Relaxed structures: amorphous SiO2/HfO2 with an oxide layer of 50% Ho and 50% Zr

Each slab has the added oxide between SiO2 below and HfO2 above. Learned potentials melted, quenched and relaxed it. DFT then relaxed only its middle, for up to 12 steps.

A slab (Hf24Ho4O110Si24Zr4), relaxed in r2SCAN:
166
Lattice="10.5 0 0 0 10.5 0 0 0 29" pbc="T T F"
O 2.996 5.014 5.065
O 5.246 6.572 5.405
O 5.366 3.873 5.466
Si 4.455 5.193 5.768
O 0.257 4.085 6.029
O 7.318 8.254 6
Si 1.819 4.564 6.132
O 7.016 1.911 6.204
O 10.146 8.079 6.354
Si 5.887 7.631 6.49
O 3.101 0.407 6.586
Si 5.922 2.995 6.726
O 2.465 3.141 6.653
O 4.772 8.794 6.743
O 1.563 6.036 6.796
Si 8.675 8.676 6.838
O 8.685 10.321 6.887
Si 8.118 1.306 7.238
Si 0.922 7.451 7.235
O 2.119 8.527 7.172
Si 3.167 1.871 7.334
O 9.255 2.443 7.349
Si 3.418 9.474 7.319
O 4.248 5.209 7.426
O 4.739 2.2 7.482
Si 10.026 3.853 7.483
O 6.521 4.073 7.817
O 9.201 5.213 7.883
O 6.17 6.789 7.864
Si 5.619 5.339 8.336
O 8.483 7.932 8.263
O 0.644 3.569 8.636
O 7.323 1.287 8.653
O 0.328 7.123 8.728
O 2.486 1.594 8.789
Si 9.276 6.598 8.782
O 3.622 9.763 8.922
Si 2.606 0.245 9.721
O 5.41 5.499 9.911
Si 7.613 0.727 10.119
O 7.085 9.698 10.127
Si 0.991 3.971 10.219
O 1.149 10.111 10.164
O 9.246 0.732 10.289
O 8.852 6.102 10.251
O 1.675 5.388 10.683
O 2.076 2.946 10.898
Si 10.203 10.102 10.934
O 3.422 0.705 11.034
O 10.052 3.879 10.978
O 7.368 4.047 10.971
O 3.974 7.365 11.03
O 9.348 8.703 10.977
O 4.82 3.038 11.137
Si 5.391 6.574 11.142
O 6.909 1.539 11.311
Si 8.756 4.832 11.279
O 6.777 7.389 11.284
Si 7.699 8.746 11.291
Si 3.447 2.261 11.453
Si 6.369 3.008 11.758
Zr 2.864 6.108 12.126
O 5.031 5.763 12.544
O 10.425 10.491 12.511
O 7.529 9.495 12.68
O 8.762 5.28 12.831
O 3.266 2.214 13.064
O 6.405 3.306 13.319
O 0.542 2.462 13.414
O 1.999 7.325 13.376
O 2.163 4.542 13.675
Si 0.17 0.924 13.789
Si 2.058 2.927 13.829
Ho 6.641 5.268 14.241
Ho 6.272 9.473 14.303
Ho 10.362 5.391 14.387
O 1.432 0.161 14.493
O 10.055 7.489 14.64
O 6.842 7.486 14.743
Zr 1.236 8.615 14.711
O 4.3 10.105 14.816
O 9.462 1.002 14.881
O 2.227 2.47 15.377
O 8.509 5.56 15.578
O 7.72 9.777 15.896
Hf 3.182 0.52 16.028
O 5.267 5.288 15.999
Hf 8.438 7.497 15.952
Si 9.088 0.086 16.175
Ho 3.266 4.226 16.193
O 1.171 5.385 16.16
O 2.213 8.935 16.327
O 10.143 9.355 16.304
O 4.474 2.08 16.503
O 9.254 0.892 17.593
O 7.114 7.505 17.666
O 1.577 0.46 17.825
O 9.732 7.19 17.762
O 4.147 10.38 17.826
O 1.836 3.678 17.93
O 6.918 3.814 17.864
O 9.766 3.825 18.038
Hf 5.767 5.63 17.993
O 4.559 7.357 18.041
O 6.678 0.385 18.086
Zr 5.699 2.211 18.114
O 4.371 4.092 18.079
Hf 0.604 5.49 18.117
O 1.751 7.202 18.095
Hf 0.784 8.911 18.051
Zr 0.504 2.152 18.37
Hf 5.746 9.065 18.368
Hf 8.315 3.918 19.44
Hf 8.481 7.353 19.419
Hf 3.073 0.312 19.51
Hf 8.246 0.42 19.485
O 7.265 5.699 19.492
Hf 3.186 7.244 19.532
Hf 3.107 3.819 19.597
O 9.821 9.188 19.616
O 1.991 5.482 19.733
O 2.057 9.093 19.671
O 7.271 9.057 19.738
O 1.961 2.047 19.837
O 4.516 2.03 19.814
O 7.276 2.171 19.755
O 9.792 1.973 19.947
O 9.778 5.659 19.915
O 4.564 5.623 19.971
O 4.576 9.124 19.999
O 3.416 0.359 21.607
O 8.667 0.359 21.596
O 3.417 3.837 21.605
O 8.668 3.836 21.598
O 3.43 7.347 21.602
O 8.681 7.347 21.593
O 0.697 0.35 21.803
O 5.945 0.349 21.802
O 0.697 3.843 21.803
O 5.946 3.843 21.802
O 0.708 7.346 21.793
O 5.956 7.347 21.79
Hf 4.829 2.097 22.093
Hf 10.081 2.095 22.086
Hf 4.841 5.595 22.084
Hf 10.093 5.594 22.08
Hf 4.84 9.097 22.086
Hf 10.093 9.096 22.078
Hf 2.171 0.347 23.194
Hf 7.424 0.348 23.185
Hf 2.172 3.842 23.193
Hf 7.424 3.842 23.186
Hf 2.179 7.345 23.187
Hf 7.43 7.346 23.178
O 8.725 5.595 23.548
O 8.726 9.099 23.547
O 1.023 2.095 23.616
O 3.467 2.098 23.575
O 6.276 2.097 23.615
O 8.717 2.097 23.566
O 1.034 5.599 23.61
O 3.475 5.595 23.557
O 6.285 5.6 23.606
O 1.033 9.093 23.609
O 3.475 9.098 23.558
O 6.287 9.094 23.608

A slab (Hf24Ho4O110Si24Zr4), relaxed in r2SCAN:
166
Lattice="10.5 0 0 0 10.5 0 0 0 29" pbc="T T F"
O 10.183 8.895 5.062
O 0.717 1.18 5.285
O 9.416 6.224 5.333
O 10.373 3.712 5.411
O 7.665 4.291 5.683
O 4.187 0.811 5.78
O 5.076 3.48 5.825
Si 9.2 7.764 5.828
Si 0.645 10.102 5.757
O 7.568 8.087 5.882
O 2.205 9.547 5.913
O 2.51 2.918 5.962
Si 9.216 4.729 5.987
Si 0.905 2.618 6.088
O 4.89 8.663 6.235
Si 3.995 2.358 6.354
Si 6.223 4.49 6.43
O 5.842 6.102 6.392
Si 3.746 9.859 6.453
Si 6.169 7.696 6.691
O 10.27 10.38 7.09
O 9.73 7.758 7.363
O 9.373 4.705 7.617
O 0.59 2.769 7.708
O 4.166 2.169 7.974
O 6.368 3.982 7.958
Si 9.988 9.17 8.104
O 3.679 10.112 8.073
O 6.127 0.39 8.255
O 6.428 7.874 8.314
Si 10.389 3.931 8.629
Si 4.596 0.791 8.736
O 0.977 9.071 8.724
O 3.847 5.002 8.85
O 8.571 9.499 8.781
O 1.136 4.969 8.943
Si 6.92 9.445 8.869
Si 5.377 4.505 9.171
Si 2.487 5.396 9.694
O 2.427 7.032 9.912
O 9.796 3.371 10.009
O 6.044 5.724 9.991
Si 1.319 8.207 10.065
O 5.326 3.283 10.193
O 4.679 0.886 10.348
O 10.395 7.475 10.408
O 6.554 9.416 10.44
Si 5.697 1.972 11.033
O 2.562 4.613 11.142
O 8.276 6.045 11.237
O 1.678 9.314 11.192
O 7.248 1.809 11.332
Si 6.654 5.976 11.448
O 2.015 1.492 11.645
Si 9.356 7.203 11.581
Ho 9.186 2.506 11.825
Si 6.882 8.847 11.916
Si 1.204 0.132 12.029
O 10.11 0.453 11.971
O 6.146 7.395 12.042
O 8.532 8.555 11.975
Zr 2.813 3.14 12.408
O 6.267 4.727 12.406
O 4.942 2.356 12.469
O 10.148 6.775 12.916
O 6.763 9.855 13.136
Si 5.619 3.622 13.386
O 9.595 4.349 13.636
O 1.602 10.251 13.571
O 4.146 4.08 13.896
Ho 8.75 10.205 13.874
O 1.677 3.031 14.034
Si 9.325 5.902 14.021
O 9.418 1.727 14.115
O 7.803 6.322 14.223
O 6.741 3.082 14.373
Si 1.476 9.346 14.883
O 2.201 7.932 14.967
O 10.333 8.905 14.955
Zr 10.303 3.114 15.121
O 10.071 6.26 15.461
O 4.918 7.868 15.648
Ho 3.192 3.247 15.741
Ho 6.621 6.804 15.944
O 7.932 0.335 15.967
O 4.93 1.944 16.032
Hf 6.816 2.099 16.137
Si 9.99 7.744 16.104
O 2.145 5.188 16.171
O 1.685 10.236 16.196
Zr 3.359 6.903 16.256
O 4.908 5.251 16.407
O 8.668 3.506 16.451
O 8.464 8.139 16.475
O 0.974 3.004 16.776
O 0.376 7.969 17.453
Zr 8.185 9.832 17.795
O 3.261 8.492 17.885
O 6.534 0.648 18.034
O 6.585 3.281 17.952
O 3.34 3.401 18.025
Hf 1.544 4.558 18.037
O 6.893 5.884 18.032
O 6.471 8.572 17.978
O 10.121 0.212 18.117
O 10.17 5.45 18.144
Hf 1.521 9.8 18.145
O 3.221 0.545 18.227
Hf 8.397 4.475 18.202
O 3.241 5.945 18.246
Hf 4.981 4.615 18.36
Hf 4.876 9.775 18.461
O 8.627 8.269 19.324
O 1.251 2.977 19.465
O 8.63 2.974 19.478
Hf 10.254 7.028 19.528
Hf 10.193 1.607 19.625
Hf 6.665 1.917 19.63
Hf 3.141 2.007 19.585
Hf 6.798 7.241 19.595
Hf 3.126 7.287 19.689
O 1.379 8.354 19.718
O 4.952 3.056 19.872
O 4.904 8.37 19.91
O 1.446 0.51 20.038
O 8.344 0.519 20.024
O 1.471 5.785 20.027
O 5.1 5.826 20.016
O 5.011 0.531 20.077
O 8.442 5.805 20.064
O 3.207 1.681 21.705
O 6.707 1.678 21.706
O 10.213 1.683 21.707
O 3.206 6.93 21.704
O 6.71 6.927 21.701
O 10.218 6.932 21.704
O 3.204 4.403 21.902
O 6.706 4.4 21.898
O 10.207 4.403 21.898
O 3.208 9.653 21.905
O 6.707 9.65 21.899
O 10.209 9.653 21.904
Hf 1.458 0.268 22.191
Hf 4.957 0.266 22.19
Hf 8.457 0.265 22.191
Hf 1.456 5.52 22.188
Hf 4.955 5.515 22.184
Hf 8.456 5.515 22.186
Hf 3.203 2.93 23.291
Hf 6.704 2.929 23.29
Hf 10.207 2.932 23.291
Hf 3.208 8.179 23.29
Hf 6.707 8.176 23.288
Hf 10.21 8.181 23.292
O 1.457 1.638 23.663
O 4.955 1.633 23.663
O 8.453 1.634 23.662
O 1.453 4.08 23.717
O 4.956 4.075 23.712
O 8.455 4.076 23.713
O 1.457 6.886 23.664
O 4.958 6.881 23.657
O 8.458 6.883 23.657
O 1.459 9.329 23.721
O 4.959 9.323 23.715
O 8.456 9.325 23.716

A slab (Hf24Ho4O110Si24Zr4), relaxed in r2SCAN:
166
Lattice="10.5 0 0 0 10.5 0 0 0 29" pbc="T T F"
O 1.71 0.561 5.165
O 2.025 3.406 5.292
O 9.518 6.581 5.545
O 8.828 3.955 5.603
O 2.77 6.049 5.555
O 10.242 9.147 5.638
O 4.935 7.755 5.668
O 2.35 8.626 5.673
Si 1.447 2 5.886
O 10.325 1.927 6.008
Si 1.227 9.735 6.008
O 7.623 1.511 6.113
Si 3.375 7.465 6.123
O 7.717 8.217 6.219
Si 2.111 4.739 6.268
Si 9.323 7.994 6.327
Si 8.882 2.516 6.38
Si 9.522 5.212 6.387
Si 6.15 8.318 6.639
O 5.924 9.937 6.731
O 0.576 4.932 6.767
Si 6.875 0.625 7.279
O 2.175 1.933 7.343
O 3.033 4.495 7.564
O 1.116 10.161 7.598
O 3.365 7.484 7.748
O 8.635 5.38 7.755
O 9.944 7.774 7.833
O 8.842 2.826 7.978
O 5.944 7.46 8.019
O 8.086 10.448 8.124
O 5.98 1.523 8.272
Si 1.67 0.915 8.495
Si 8.258 4.146 8.73
Si 4.543 7.228 8.838
O 6.67 3.954 8.953
Si 3.37 4.469 9.137
O 0.481 1.793 9.156
Si 5.788 2.646 9.434
Si 10.131 7.941 9.443
O 4.263 3.156 9.474
O 4.284 5.793 9.514
O 2.452 0.218 9.739
Si 8.285 10.385 9.713
O 1.128 8.408 9.856
O 4.552 8.484 9.895
O 1.987 4.427 9.951
O 9.152 3.855 10.063
O 9.2 9.13 10.061
O 9.695 6.604 10.243
O 6.791 9.939 10.162
Si 9.989 2.43 10.26
O 8.843 1.246 10.395
Si 1.679 9.654 10.761
O 6.179 2.019 10.895
Si 5.668 9.088 10.885
O 0.446 2.875 11.505
Si 1.51 4.142 11.501
O 6.228 7.775 11.649
O 0.605 10.363 11.708
O 2.756 9.014 11.808
Si 9.881 6.314 11.862
O 0.759 5.477 12.043
O 5.205 10.251 12.036
Si 6.341 1.094 12.247
O 2.812 3.86 12.355
O 8.703 5.365 12.505
O 7.688 0.321 12.649
O 9.87 7.723 12.624
Ho 9.593 9.746 13.025
O 5.745 5.439 13.119
Si 5.918 7.051 13.051
Zr 3.582 9.6 13.411
O 5.858 2.038 13.492
O 4.69 7.818 13.779
O 3.234 0.964 13.972
Ho 4.012 4.131 14.009
O 7.247 7.232 13.958
Zr 7.685 4.957 14.097
O 8.421 3.159 14.597
O 0.738 0.938 14.781
O 2.673 8.747 15.018
Si 2.3 1.536 15.159
O 2.312 3.14 15.199
O 3.203 5.714 15.253
O 9.669 8.968 15.295
Hf 6.632 2.032 15.408
O 5.861 4.05 15.521
O 8.191 0.802 15.672
Zr 9.742 1.977 15.69
O 8.618 5.819 15.708
Zr 8.113 7.816 15.681
Hf 4.045 7.438 15.862
O 5.362 0.766 16.152
O 5.878 8.32 16.162
Ho 1.235 9.655 16.4
O 2.524 0.871 16.611
O 10.396 3.513 16.81
Ho 2.026 4.517 16.936
O 7.35 3.032 17.297
O 10.295 0.87 17.501
O 3.869 3.389 17.514
O 4.263 6.074 17.526
Hf 5.609 4.39 17.634
O 8.039 8.245 17.604
O 3.533 8.588 17.578
Hf 5.355 9.921 17.614
Hf 9.074 4.819 17.738
O 0.254 5.951 17.655
O 7.204 5.7 17.863
O 0.404 8.833 18.163
O 7.184 0.293 18.254
Hf 9.051 9.848 18.378
O 1.774 3.399 18.927
O 4.692 0.592 19.103
Hf 7.414 2.116 19.146
O 5.683 8.471 19.145
Hf 0.345 2.063 19.174
Hf 3.593 2.218 19.176
O 9.1 3.298 19.175
Hf 3.994 7.238 19.169
O 5.649 3.134 19.311
Hf 0.206 7.203 19.252
Hf 7.283 7.225 19.269
O 9.055 5.946 19.623
O 2.097 6.51 19.634
O 1.968 0.931 19.713
O 9.101 0.822 19.791
O 5.52 5.987 19.766
O 8.966 8.505 19.835
O 0.267 7.216 21.349
O 0.262 1.97 21.353
O 3.768 1.966 21.359
O 7.268 1.973 21.364
O 3.776 7.214 21.354
O 7.283 7.221 21.358
O 0.269 9.942 21.543
O 3.775 9.939 21.546
O 0.272 4.688 21.551
O 3.773 4.687 21.555
O 7.272 4.694 21.561
O 7.273 9.943 21.554
Hf 2.021 0.554 21.832
Hf 5.523 0.557 21.845
Hf 9.021 0.561 21.838
Hf 2.022 5.8 21.836
Hf 5.523 5.805 21.843
Hf 9.025 5.809 21.84
Hf 0.268 3.217 22.943
Hf 3.769 3.216 22.947
Hf 0.273 8.47 22.933
Hf 3.774 8.468 22.937
Hf 7.278 8.471 22.943
Hf 7.27 3.223 22.951
O 2.013 1.92 23.308
O 5.516 1.923 23.321
O 9.021 1.928 23.316
O 2.022 7.173 23.302
O 5.528 7.174 23.313
O 9.033 7.177 23.315
O 2.02 4.364 23.37
O 5.517 4.366 23.375
O 9.022 4.371 23.372
O 2.024 9.614 23.358
O 5.523 9.614 23.367
O 9.026 9.621 23.365

A slab (Hf24Ho4O110Si24Zr4), relaxed in r2SCAN:
166
Lattice="10.5 0 0 0 10.5 0 0 0 29" pbc="T T F"
O 8.546 9.016 5.137
O 9.991 1.163 5.334
O 8.214 6.169 5.367
O 1.482 3.083 5.762
O 9.409 3.753 5.78
Si 7.879 7.685 5.901
Si 9.007 10.452 5.889
O 6.736 4.058 5.963
O 2.165 5.665 6.046
O 7.59 0.715 6.105
Si 10.462 2.546 6.123
O 6.249 7.796 6.056
Si 8.198 4.75 6.21
O 3.49 7.952 6.349
O 4.088 3.887 6.383
Si 2.477 4.132 6.53
O 5.176 10.099 6.572
Si 4.969 8.501 6.794
Si 2.273 7.023 6.944
Si 5.566 3.624 7.011
O 0.841 7.789 6.993
Si 6.334 0.602 7.124
O 9.816 9.944 7.214
O 5.664 2.043 7.324
O 8.616 7.689 7.338
O 10.492 2.224 7.706
Si 10.016 8.405 7.715
O 8.33 4.993 7.827
O 2.137 4.033 8.115
O 5.89 4.426 8.41
O 4.992 8.235 8.383
O 6.987 0.029 8.489
O 2.608 6.528 8.469
Si 7.31 4.896 9.091
Si 0.018 1.925 9.268
Si 2.551 5.117 9.285
O 10.257 8.161 9.265
O 9.17 1.103 9.575
O 2.67 9.446 9.565
O 1.321 1.103 9.708
Si 4.117 8.681 9.71
Si 7.832 0.294 9.83
O 3.943 4.564 9.886
O 7.832 3.625 9.978
O 7.372 6.178 10.097
O 10.394 3.243 10.2
O 4.526 1.955 10.343
O 5.054 9.78 10.441
O 8.265 9.394 10.472
O 1.645 5.248 10.64
Si 1.779 10.342 10.619
O 3.792 7.418 10.664
Si 9.697 8.685 10.676
O 6.905 1.055 10.918
Si 4.414 3.469 10.966
Si 5.295 0.717 11.086
Si 9.046 3.53 11.059
O 0.396 9.63 11.191
Si 8.113 6.338 11.562
O 9.303 7.46 11.631
O 5.67 3.909 11.841
O 9.076 5.02 11.757
O 3.028 3.333 11.943
O 2.47 0.186 12.025
Si 2.093 4.708 12.132
Si 3.404 7.354 12.246
O 8.911 2.63 12.376
O 5.142 0.831 12.665
O 3.294 5.747 12.667
O 7.205 6.613 12.841
O 2.072 8.04 12.763
O 4.761 7.923 12.884
Ho 6.865 2.224 13.225
O 0.945 4.377 13.162
Ho 3.292 1.68 13.528
O 9.8 9.274 13.636
Hf 1.2 9.579 13.762
Ho 5.583 5.197 13.855
Zr 9.476 4.369 14.011
O 4.986 3.027 14.137
O 7.484 4.189 14.089
O 1.3 1.05 14.282
Zr 8.485 7.997 14.308
Si 5.164 8.517 14.344
O 6.695 8.98 14.344
O 9.434 6.193 14.606
O 4.029 9.613 14.781
O 5.002 7.141 15.234
O 6.991 1.802 15.347
O 3.137 2.154 15.699
O 1.483 9.076 15.693
O 9.956 3.342 15.76
Zr 1.108 1.934 16.149
Hf 5.144 2.645 16.112
O 5.002 4.681 16.081
O 8.929 8.424 16.175
O 9.939 0.667 16.39
Hf 3.372 9.739 16.721
O 4.965 0.609 16.838
Hf 8.354 1.844 16.816
Hf 4.733 6.343 17.132
Zr 10.375 9.044 17.235
O 1.872 0.402 17.405
O 6.59 2.976 17.645
O 1.547 3.453 17.618
O 3.403 7.901 17.566
O 6.391 7.021 17.74
O 0.734 7.051 17.741
Ho 10.369 4.884 17.774
O 7.493 0.411 17.988
O 9.123 2.987 18.347
O 3.555 5.491 18.636
Hf 5.383 0.865 18.758
O 4.154 2.461 18.776
O 8.692 5.465 18.91
O 8.997 8.382 18.856
O 3.797 10.148 18.932
O 10.294 10.498 18.899
Hf 2.153 7.006 19.12
Hf 2.655 3.652 19.285
Hf 7.505 3.719 19.332
Hf 7.508 7.064 19.341
Hf 1.867 0.186 19.432
Hf 8.417 10.176 19.558
O 1.231 5.274 19.766
O 6.415 5.338 19.947
O 1.466 8.759 19.887
O 6.705 8.991 19.924
O 6.713 1.856 20
O 1.469 2.041 19.957
O 2.575 0.127 21.537
O 7.827 0.129 21.546
O 2.573 3.631 21.539
O 7.824 3.632 21.546
O 2.575 7.129 21.537
O 7.826 7.128 21.544
O 0.047 0.134 21.736
O 5.299 0.136 21.736
O 0.045 3.634 21.734
O 5.298 3.635 21.737
O 0.048 7.133 21.736
O 5.3 7.135 21.738
Hf 1.161 1.885 22.021
Hf 6.413 1.885 22.028
Hf 1.162 5.384 22.022
Hf 6.414 5.385 22.03
Hf 1.163 8.883 22.022
Hf 6.415 8.885 22.029
Hf 3.826 0.133 23.122
Hf 9.079 0.133 23.129
Hf 3.826 3.633 23.123
Hf 9.079 3.633 23.128
Hf 3.826 7.134 23.123
Hf 9.079 7.133 23.128
O 2.531 1.882 23.492
O 7.783 1.885 23.501
O 10.224 1.885 23.55
O 2.533 5.385 23.493
O 7.784 5.385 23.504
O 10.226 5.383 23.548
O 2.533 8.881 23.495
O 4.973 8.886 23.55
O 7.785 8.881 23.503
O 10.225 8.885 23.548
O 4.972 1.884 23.55
O 4.973 5.383 23.551

A slab (Hf24Ho4O110Si24Zr4), relaxed in r2SCAN:
166
Lattice="10.5 0 0 0 10.5 0 0 0 29" pbc="T T F"
O 1.194 2.421 5.049
O 9.444 0.815 5.408
O 1.853 4.984 5.431
O 3.773 2.955 5.474
O 1.628 7.661 5.527
O 5.391 8.342 5.683
O 7.312 9.922 5.707
O 5.031 0.62 5.823
Si 2.246 3.444 5.766
O 3.962 6.274 5.753
O 1.341 10.381 5.827
Si 0.433 1.247 5.87
O 9.752 8.802 5.997
Si 2.404 6.354 6.121
O 6.418 5.698 6.254
Si 0.856 8.887 6.265
Si 5.823 9.786 6.296
Si 8.786 10.09 6.26
Si 4.861 2.137 6.381
O 6.269 3.005 6.393
Si 5.295 6.881 6.396
Si 6.443 4.4 7.246
O 0.125 1.775 7.374
O 2.088 3.343 7.365
O 2.34 6.485 7.751
O 4.353 1.982 7.932
O 1.108 8.76 7.862
O 5.719 9.681 7.925
O 8.699 10.322 7.875
O 5.27 7.155 7.998
O 5.158 4.375 8.241
O 7.704 4.504 8.277
Si 0.986 2.712 8.354
Si 1.553 7.498 8.764
Si 5.941 8.342 8.854
Si 4.389 3.189 9.028
O 0.121 3.906 9.001
O 7.53 8.288 9.168
O 0.306 6.651 9.29
Si 8.372 9.682 9.346
O 1.52 1.699 9.503
O 3.137 3.836 9.756
Si 7.936 4.281 9.856
O 2.582 7.82 9.926
O 7.347 0.262 10.049
O 8.358 2.708 10.028
Si 0.065 5.22 10.013
O 5.114 8.495 10.249
O 5.248 2.525 10.277
O 3.184 10.318 10.296
O 9.009 5.299 10.42
O 9.578 9.469 10.426
Si 3.592 8.802 10.681
Si 2.145 0.952 10.755
Si 7.879 1.485 10.925
O 6.691 4.526 10.876
O 0.936 5.037 11.323
Si 5.883 3.302 11.544
O 0.985 0.426 11.763
Ho 2.692 4.1 11.778
O 9.033 0.877 11.896
O 2.865 1.895 11.868
Si 10.194 9.903 11.938
O 6.898 2.107 12.131
O 0.571 8.481 12.178
O 3.305 8.521 12.254
O 4.87 3.931 12.624
Si 1.907 8.399 13.086
O 9.806 10.074 13.643
Zr 8.375 1.092 13.886
Zr 2.409 1.329 13.89
O 1.948 6.961 13.894
O 2.544 3.406 13.956
O 1.879 9.687 14.109
O 6.886 10.28 14.184
O 9.052 2.838 14.285
Hf 4.383 4.194 14.658
O 3.977 1.185 14.949
O 4.873 6.021 14.995
O 4.777 8.98 15.185
O 5.911 3.146 15.286
Si 1.342 6.679 15.392
O 1.088 1.37 15.468
Si 6.239 9.617 15.475
Zr 0.312 9.856 15.619
O 0.948 5.156 15.734
O 0.25 7.843 15.677
Ho 10.42 3.23 15.795
O 9.021 0.651 16.016
O 6.987 8.342 16.218
Hf 4.63 7.415 16.316
Hf 4.849 2.009 16.498
O 3.626 3.672 16.543
O 2.615 6.964 16.459
O 6.218 0.424 16.562
O 2.087 9.641 16.762
O 8.785 3.212 17.418
Hf 7.884 1.224 17.567
O 0.932 2.922 17.929
O 5.805 6.152 17.888
O 5.137 8.767 17.901
O 6.305 2.735 18.021
Ho 2.122 4.853 17.952
O 8.383 6.302 17.994
O 0.068 9.761 17.996
Ho 1.865 0.862 18.111
O 0.606 6.474 18.101
Hf 7.16 7.965 18.249
Hf 1.713 8.221 18.218
Hf 7.482 4.555 18.282
O 3.968 1.456 18.4
O 7.803 9.875 18.444
O 3.156 6.895 18.906
O 2.825 9.664 19.299
O 8.841 1.351 19.373
O 3.707 4.315 19.405
Zr 4.74 9.817 19.526
Hf 4.988 2.768 19.627
Hf 10.191 2.91 19.563
Hf 4.734 6.105 19.644
Hf 9.862 6.355 19.606
Hf 9.543 9.835 19.68
O 8.796 4.479 19.751
O 8.62 8.003 19.814
O 6.183 4.5 20.017
O 5.873 0.977 20.133
O 0.788 1.125 20.06
O 0.83 4.613 20.059
O 5.88 7.96 20.075
O 0.655 8.122 20.07
O 4.842 2.791 21.732
O 10.092 2.793 21.73
O 4.841 6.294 21.731
O 10.091 6.294 21.729
O 4.84 9.792 21.729
O 10.091 9.795 21.729
O 2.12 2.785 21.926
O 7.369 2.787 21.927
O 2.119 6.284 21.926
O 7.37 6.285 21.928
O 2.119 9.786 21.926
O 7.369 9.786 21.925
Hf 1.006 1.036 22.215
Hf 6.256 1.035 22.214
Hf 1.007 4.535 22.214
Hf 6.257 4.537 22.215
Hf 1.007 8.036 22.212
Hf 6.257 8.036 22.214
Hf 3.592 2.785 23.316
Hf 8.843 2.786 23.316
Hf 3.592 6.285 23.315
Hf 8.843 6.286 23.314
Hf 3.592 9.784 23.314
Hf 8.842 9.785 23.315
O 2.447 1.034 23.74
O 4.888 1.037 23.686
O 7.697 1.036 23.739
O 10.138 1.04 23.688
O 2.446 4.534 23.741
O 4.887 4.54 23.687
O 7.697 4.535 23.743
O 10.138 4.541 23.684
O 2.447 8.034 23.738
O 4.888 8.04 23.687
O 7.698 8.035 23.74
O 10.138 8.041 23.685
